Relaxed crystal structures

PbSn3O8 (Cmmm), relaxed in r2SCAN+rVV10:
{"group": "Cmmm", "cell": {"a": 6.792, "b": 6.773, "c": 6.498}, "sites": [["Pb", "2a", 0, 0, 0], ["Sn", "2d", 0, 0, 0.5], ["Sn", "4l", 0, 0.5, 0.254], ["O", "4g", 0.3145, 0, 0], ["O", "4h", 0.3053, 0, 0.5], ["O", "8n", 0, 0.1978, 0.2603]]}

PbSn3O8 (Pmmm), relaxed in r2SCAN+rVV10:
{"group": "Pmmm", "cell": {"a": 6.797, "b": 6.788, "c": 3.243}, "sites": [["Pb", "1a", 0, 0, 0], ["Sn", "1f", 0.5, 0.5, 0], ["Sn", "1g", 0, 0.5, 0.5], ["Sn", "1d", 0.5, 0, 0.5], ["O", "2i", 0.3135, 0, 0], ["O", "2k", 0.1939, 0.5, 0], ["O", "2n", 0, 0.2024, 0.5], ["O", "2p", 0.5, 0.3067, 0.5]]}

PbSn3O8 (P21/c), relaxed in r2SCAN+rVV10:
{"group": "P2_1/c", "cell": {"a": 10.876, "b": 4.803, "c": 5.774, "beta": 98.07}, "sites": [["Pb", "2a", 0, 0, 0], ["Sn", "4e", 0.2563, -0.0021, 0.751], ["Sn", "2d", 0.5, 0, 0.5], ["O", "4e", 0.0829, 0.3233, 0.2169], ["O", "4e", 0.3292, 0.3067, 0.9787], ["O", "4e", 0.5732, 0.3065, 0.7295], ["O", "4e", 0.8177, 0.3007, 0.484]]}

SnO (Pbca), relaxed in r2SCAN+rVV10:
{"group": "Pbca", "cell": {"a": 10.949, "b": 4.969, "c": 5.754}, "sites": [["Sn", "8c", 0.1217, -0.0062, 0.8279], ["O", "8c", 0.0487, 0.8092, 0.1251]]}

TiSn2O4 (P21/c), relaxed in r2SCAN+rVV10:
{"group": "P2_1/c", "cell": {"a": 7.998, "b": 4.812, "c": 5.553, "beta": 95.4}, "sites": [["Ti", "2a", 0, 0, 0], ["Sn", "4e", 0.3165, 0.0101, 0.7102], ["O", "4e", 0.0828, 0.2066, 0.7322], ["O", "4e", 0.2258, 0.6651, 0.5211]]}

Sn3O4 (P21/c), relaxed in r2SCAN+rVV10:
{"group": "P2_1/c", "cell": {"a": 16.24, "b": 4.814, "c": 5.76, "beta": 94.67}, "sites": [["Sn", "4e", 0.081, 0.0019, 0.3606], ["Sn", "4e", 0.2453, 0.0015, 0.071], ["Sn", "4e", 0.583, 0.0031, 0.3491], ["O", "4e", 0.0328, 0.6936, 0.1403], ["O", "4e", 0.1304, 0.1981, 0.0863], ["O", "4e", 0.1969, 0.6816, 0.8633], ["O", "4e", 0.5359, 0.8148, 0.6387]]}

PbSn3O8 (Pmn21), relaxed in r2SCAN+rVV10:
{"group": "Pmn2_1", "cell": {"a": 3.239, "b": 19.324, "c": 4.781}, "sites": [["Pb", "2a", 0, 0.9318, 0], ["Sn", "2a", 0, 0.1968, 0.0007], ["Sn", "2a", 0, 0.4394, -0.0007], ["Sn", "2a", 0, 0.6819, -0.0011], ["O", "2a", 0, 0.0186, 0.291], ["O", "2a", 0, 0.8493, 0.6931], ["O", "2a", 0, 0.2715, 0.3046], ["O", "2a", 0, 0.1179, 0.7127], ["O", "2a", 0, 0.5134, 0.3067], ["O", "2a", 0, 0.3652, 0.6927], ["O", "2a", 0, 0.7569, 0.3023], ["O", "2a", 0, 0.6078, 0.6922]]}
